Relaxed surfaces of K14P4O16Se3 (P1)

Miller indices refer to the conventional cell with roughly a = 7.6 Å, b = 9.9 Å, c = 10.0 Å, alpha = 85.5°, beta = 72.5°, gamma = 71.1°. A slab's termination, or an adsorbate's site, needn't be the most stable one. Unless it was free, the lattice is the bulk crystal's, which may come from another functional.

A (10-1) slab (42 K, 48 O, 12 P and 9 Se atoms), relaxed in r2SCAN with the first 42 atoms held:
111
Lattice="9.8516 0 0 3.2408 13.9222 0 0 0 30.3888" pbc="T T F"
K 6.392 7.767 12.409
K 11.491 11.27 12.731
K 5.647 13.446 12.708
K 7.497 2.995 13.074
Se 2.172 5.816 13.079
K 9.481 7.954 13.671
K 9.104 13.81 13.87
O 8.604 0.768 13.962
O 8.047 5.512 14.027
Se 2.846 7.913 13.968
K 5.239 5.278 14.249
O 9.47 10.675 14.19
O 3.221 1.452 14.305
K 4.949 10.497 14.259
K 0.89 2.686 14.394
O 7.321 9.355 14.436
O 5.379 2.697 14.602
O 7.29 11.865 14.626
O 3.222 12.559 14.597
P 8.119 10.586 14.947
P 12.299 13.795 15.144
P 4.085 2.235 15.327
P 8.318 5.398 15.551
O 3.289 3.449 15.875
O 9.157 4.129 15.88
O 11.041 13.339 15.935
K 5.666 13.423 15.888
O 9.964 0.699 16.086
O 9.083 6.647 16.062
Se 3.644 7.938 16.194
O 6.968 5.294 16.307
K 1.604 5.472 16.335
K 11.262 10.758 16.263
O 4.478 1.305 16.508
O 8.398 10.454 16.468
K 7.302 2.214 16.616
K 6.869 8.046 16.838
K 8.866 13.015 17.36
K 0.872 2.595 17.681
K 4.88 4.771 17.658
K 9.97 8.243 18.024
Se 4.645 11.063 18.029
Se 9.726 1.065 7.907
K 8.884 6.291 7.884
O 8.899 8.821 8.635
K 6.669 2.562 8.742
K 8.61 11.444 8.687
Se 10.046 3.115 8.978
K 6.308 8.517 9.119
O 5.536 0.132 9.155
K 11.893 11.694 9.16
K 2.81 0.102 9.326
O 6.967 5.553 9.322
O 4.128 10.224 9.362
K 2.601 5.377 9.6
O 4.851 4.189 9.677
O 10.472 7.216 9.79
O 6.306 11.413 9.807
P 9.621 8.506 9.974
P 5.717 5.343 10.221
O 4.884 6.656 10.254
O 10.503 9.705 10.402
P 4.929 11.031 10.401
P 5.868 0.073 10.661
K 2.989 8.365 10.699
O 4.132 12.314 10.794
O 10.015 12.762 10.961
O 6.603 1.359 11.122
O 8.545 8.255 11.074
Se 1.138 2.871 11.17
K 9.02 0.359 11.298
K 8.828 5.555 11.355
O 7.794 13.868 11.475
O 6.179 5.01 11.67
O 5.161 10.164 11.675
K 8.04 10.91 11.819
K 4.397 2.758 11.896
K 11.981 13.235 18.575
K 8.346 5.055 18.723
O 11.11 5.652 18.913
O 10.24 10.992 18.853
K 4.151 1.767 19.111
O 8.598 2.131 19.089
K 7.633 10.46 19.135
Se 5.435 13.047 19.092
O 6.521 0.731 19.374
O 5.791 6.42 19.545
K 3.439 7.664 19.485
O 7.899 7.799 19.469
O 6.406 3.232 19.746
P 7.293 1.962 19.911
O 2.44 3.599 19.866
P 1.628 4.887 20.216
P 6.665 7.419 20.336
O 11.479 9.286 20.253
P 10.697 10.625 20.291
O 5.847 8.694 20.666
O 10.166 4.492 20.941
O 11.584 11.755 20.854
K 0.533 1.822 21.081
O 2.459 5.818 21.12
K 3.907 10.476 21.144
K 4.739 4.736 21.233
O 9.441 10.447 21.198
K 9.985 7.394 21.282
O 7.652 1.767 21.406
Se 6.099 12.922 21.396
K 9.648 13.273 21.622
O 7.182 6.78 21.659
K 7.945 4.31 22.029
K 7.433 9.654 22.432

A (10-1) slab (42 K, 48 O, 12 P and 9 Se atoms), relaxed in r2SCAN with the first 42 atoms held:
111
Lattice="9.8516 0 0 3.2408 13.9222 0 0 0 30.1132" pbc="T T F"
K 3.919 2.519 12.432
K 3.174 8.198 12.731
K 9.017 6.022 12.753
Se 9.55 0.568 13.102
K 8.264 11.669 13.097
K 7.008 2.707 13.694
K 6.631 8.562 13.893
O 5.574 0.264 14.05
Se 10.224 2.665 13.991
O 9.372 9.443 13.984
O 6.997 5.427 14.213
K 2.766 0.03 14.271
K 2.476 5.249 14.282
O 3.988 10.126 14.328
K 11.509 11.36 14.417
O 4.847 4.107 14.458
O 4.817 6.617 14.649
O 10.6 7.311 14.619
O 6.146 11.372 14.624
P 5.645 5.338 14.97
P 9.826 8.547 15.167
P 4.853 10.91 15.35
P 5.845 0.151 15.574
K 3.193 8.175 15.911
O 4.056 12.123 15.898
O 9.925 12.803 15.903
O 8.567 8.092 15.958
O 6.61 1.4 16.085
O 10.732 9.374 16.109
Se 1.17 2.691 16.217
O 4.495 0.047 16.33
K 8.789 5.51 16.286
K 8.982 0.224 16.358
O 5.925 5.207 16.491
O 5.246 9.979 16.531
K 8.07 10.889 16.639
K 4.396 2.799 16.861
K 6.392 7.767 17.383
K 11.491 11.27 17.704
K 5.647 13.446 17.681
K 7.497 2.995 18.047
Se 2.172 5.816 18.052
Se 10.454 9.596 7.707
K 6.44 0.754 7.833
K 9.79 3.519 7.925
O 6.517 3.405 8.316
K 6.158 6.122 8.687
K 7.508 11.167 8.783
Se 10.961 11.635 8.786
K 3.99 3.197 9.133
O 6.364 8.715 9.132
K 9.423 6.775 9.192
O 4.518 0.321 9.285
O 1.552 4.919 9.262
K 3.562 8.734 9.29
O 8.186 1.954 9.511
O 3.796 6.027 9.632
P 7.282 3.223 9.66
O 5.679 12.823 9.666
K 3.376 13.897 9.77
O 8.207 4.453 9.861
O 2.378 1.401 10.098
P 3.254 0.106 10.167
P 2.436 5.695 10.287
O 1.7 6.993 10.724
P 6.632 8.673 10.654
O 6.285 3.071 10.833
K 10.463 3.067 10.964
O 7.53 7.439 10.99
O 7.351 9.957 11.132
Se 11.667 11.472 11.114
K 6.386 0.321 11.415
O 5.288 8.535 11.411
O 2.686 4.792 11.527
K 9.777 8.988 11.471
O 6.942 13.796 11.634
K 5.487 5.686 11.887
K 5.142 11.396 11.979
K 9.509 8.025 18.612
O 7.828 5.822 18.8
O 8.635 0.458 18.879
K 9.089 13.773 18.866
Se 2.921 7.868 18.99
O 9.353 10.81 19.056
O 3.268 1.304 19.224
K 4.909 10.455 19.218
O 5.408 2.607 19.434
O 7.289 9.402 19.376
K 0.937 2.428 19.563
K 5.086 5.216 19.644
O 7.14 11.909 19.633
O 3.178 12.31 19.796
P 8.04 10.663 19.877
P 4.139 2.14 20.213
O 9.057 4.085 20.166
P 8.324 5.451 20.234
P 12.23 13.604 20.187
O 3.33 3.346 20.707
O 9.278 6.554 20.75
O 10.916 13.191 20.894
O 9.833 0.575 21.105
K 11.125 10.565 21.082
O 7.118 5.324 21.188
K 5.59 13.536 21.164
K 1.541 5.175 21.31
Se 3.55 7.889 21.254
O 4.594 1.209 21.364
K 7.315 2.478 21.42
O 8.388 10.527 21.378
K 7.28 7.988 21.685
K 8.816 12.985 22.214

A (112) slab (42 K, 48 O, 12 P and 9 Se atoms), relaxed in r2SCAN with the first 42 atoms held:
111
Lattice="10.3192 0 0 5.0629 14.6874 0 0 0 29.7816" pbc="T T F"
K 1.818 4.876 12.268
K 11.848 10.542 12.26
Se 6.515 1.219 12.995
K 6.803 7.308 13.042
K 6.503 12.938 12.993
K 3.326 2.178 13.539
K 8.829 4.218 13.526
O 11.021 2.751 13.582
K 13.483 13.261 13.654
O 10.6 6.318 13.846
O 3.891 4.943 13.868
K 3.258 7.742 13.874
O 10.683 8.857 13.915
K 8.347 10.083 13.895
O 13.724 10.603 13.975
O 5.767 9.741 14.068
O 6.384 4.955 14.434
O 10.257 0.516 14.542
P 10.413 7.574 14.743
Se 10.056 12.599 14.762
Se 5.504 0.216 14.896
P 10.72 1.957 14.883
P 4.68 10.53 14.854
P 4.939 4.967 15.017
O 5.159 11.97 15.184
O 8.964 7.595 15.296
O 9.631 2.735 15.681
O 1.685 1.884 15.751
O 4.714 3.731 15.919
K 1.786 4.774 15.887
O 4.726 6.254 15.856
O 11.451 7.524 15.898
K 7.072 2.609 15.987
K 6.51 8.205 16.161
O 4.346 9.756 16.156
K 11.999 10.347 16.171
K 6.993 13.871 16.153
K 8.573 5.31 16.74
K 13.924 14.332 16.748
K 3.528 2.077 17.522
K 3.228 7.707 17.473
Se 8.303 10.675 17.475
Se 9.682 5.056 7.563
K 5.33 10.056 7.908
K 9.781 1.729 8.293
K 2.37 4.029 8.836
O 4.186 8.114 9.091
K 12.172 10.222 9.114
O 14.366 11.759 9.237
O 7.464 10.088 9.281
K 6.909 7.352 9.428
O 13.993 14.271 9.402
O 1.612 1.398 9.522
O 3.943 0.408 9.617
K 6.479 0.529 9.611
K 6.666 13.163 9.559
Se 9.539 4.92 9.89
P 13.873 12.921 10.143
O 2.959 6.145 10.232
O 9.815 10.286 10.347
P 2.875 1.191 10.409
P 3.684 7.496 10.418
Se 7.791 3.416 10.484
P 8.293 10.142 10.585
O 12.404 12.661 10.577
O 3.369 2.591 10.866
O 13.044 8.512 11.113
O 4.92 7.27 11.344
K 9.755 13.15 11.312
K 10.485 7.775 11.357
O 8.036 8.826 11.385
K 5.111 10.156 11.432
O 7.794 11.345 11.441
O 4.479 12.963 11.397
K 4.982 4.536 11.515
O 2.479 0.318 11.642
K 10.162 1.039 11.661
K 5.108 11.493 17.997
O 12.853 12.274 18.12
K 10.388 8.024 18.166
K 10.679 13.964 18.191
K 10.272 2.425 18.262
O 7.488 1.216 18.406
O 7.379 3.748 18.449
K 4.927 4.893 18.355
O 5.582 14.272 18.396
O 10.46 5.321 18.503
O 2.342 4.091 18.716
O 11.964 10.011 18.903
O 7.986 14.622 19.169
P 7.048 2.448 19.251
P 11.71 5.108 19.41
P 12.447 11.414 19.352
O 5.525 2.397 19.498
Se 7.924 9.46 19.501
O 12.439 6.461 19.586
P 6.517 14.395 19.627
Se 6.045 7.961 19.657
O 11.38 12.206 20.133
K 13.7 14.16 20.176
K 8.521 5.186 20.291
O 13.699 11.21 20.263
K 8.904 12.409 20.391
O 0.982 0.923 20.471
O 6.405 13.109 20.478
K 3.183 2.398 20.633
O 7.876 2.478 20.563
O 11.227 4.516 20.761
K 13.063 8.612 20.76
K 5.571 10.949 21.323
K 10.041 2.543 21.847

A (1-11) slab (42 K, 48 O, 12 P and 9 Se atoms), relaxed in r2SCAN with the first 42 atoms held:
111
Lattice="10.6153 0 0 4.904 13.4127 0 0 0 29.6544" pbc="T T F"
K 9.483 3.733 12.107
K 3.863 6.412 12.337
K 14.399 10.967 12.549
K 3.825 0.255 12.773
Se 8.907 8.338 12.834
K 0.3 0.721 13.518
K 11.502 6.318 13.453
O 12.82 8.897 13.482
K 10.975 11.325 13.521
O 13.17 12.967 13.577
O 7.957 2.069 13.653
K 5.366 3.056 13.691
O 6.21 11.584 13.883
K 5.85 8.91 14.005
O 2.644 2.186 14.11
O 11.176 3.616 14.121
O 2.865 4.684 14.055
P 7.749 0.741 14.432
Se 8.646 6.665 14.501
P 2.026 3.513 14.628
O 6.243 0.525 14.739
Se 6.45 5.903 14.935
O 8.564 11.886 14.858
P 12.833 8.918 15.04
P 7.062 11.668 15.183
O 3.683 8.886 15.549
K 8.871 3.532 15.649
O 12.076 7.691 15.599
O 12.151 10.21 15.57
O 8.594 0.811 15.739
K 9.454 9.419 15.984
O 6.866 10.36 15.993
O 6.54 12.861 16.026
K 3.829 1.002 16.11
K 14.54 11.694 16.141
O 2.034 3.565 16.179
K 3.555 6.059 16.2
K 11.066 12.206 16.876
K 0.543 1.473 17.105
K 11.078 6.028 17.318
K 5.408 8.729 17.542
Se 5.586 3.399 17.603
K 2.244 2.475 7.956
Se 12.099 12.919 8.031
K 6.933 4.926 8.239
K 4.455 11.276 8.449
O 0.629 0.587 8.761
K 9.379 2.605 8.78
O 11.484 4.349 8.756
O 11.013 6.857 8.825
O 4.613 3.152 9.035
K 3.34 5.843 8.956
K 8.599 8.063 9.063
K 4.27 0.298 9.263
O 5.971 6.961 9.328
O 6.125 9.474 9.311
P 10.826 5.518 9.547
O 9.306 5.216 9.736
O 3.863 8.319 9.699
P 5.386 8.278 9.94
Se 12.042 11.543 9.932
O 6.891 3.333 10.201
P 0.618 0.443 10.302
P 5.362 3.168 10.403
Se 9.844 10.812 10.467
K 12.059 8.374 10.646
O 4.793 12.563 10.737
O 2.076 0.422 10.837
O 10.498 1.666 10.935
O 11.545 5.585 10.941
K 7.787 0.936 11.215
O 5.091 1.855 11.178
O 4.824 4.36 11.237
K 6.851 10.959 11.329
K 2.239 3.193 11.428
K 7.104 5.882 11.418
O 5.631 8.269 11.483
O 9.227 4.203 18.198
K 7.681 6.442 18.155
K 12.603 9.204 18.157
K 8.092 1.422 18.278
K 6.974 11.551 18.332
O 9.965 8.071 18.534
O 9.741 10.591 18.471
O 3.191 6.801 18.722
O 4.307 10.736 18.752
O 15.005 13.25 18.891
K 2.661 4.036 18.993
O 12.786 12.013 19.176
P 9.42 9.312 19.281
Se 5.199 1.897 19.415
Se 3.047 0.891 19.532
O 7.878 9.191 19.454
P 14.321 11.988 19.459
P 9.391 4.154 19.749
O 5.452 7.153 19.903
O 10.898 4.055 20.079
P 3.921 6.887 20.103
O 8.613 2.959 20.334
K 10.402 12.206 20.316
O 8.814 5.475 20.358
K 6.206 4.563 20.738
K 11.454 6.589 20.701
O 10.1 9.396 20.688
K 5.442 9.663 20.826
O 3.708 5.58 20.872
O 3.296 8.094 20.869
K 10.583 1.379 20.995
O 14.568 11.876 20.984
K 7.953 7.539 21.375
K 12.622 10.122 21.449
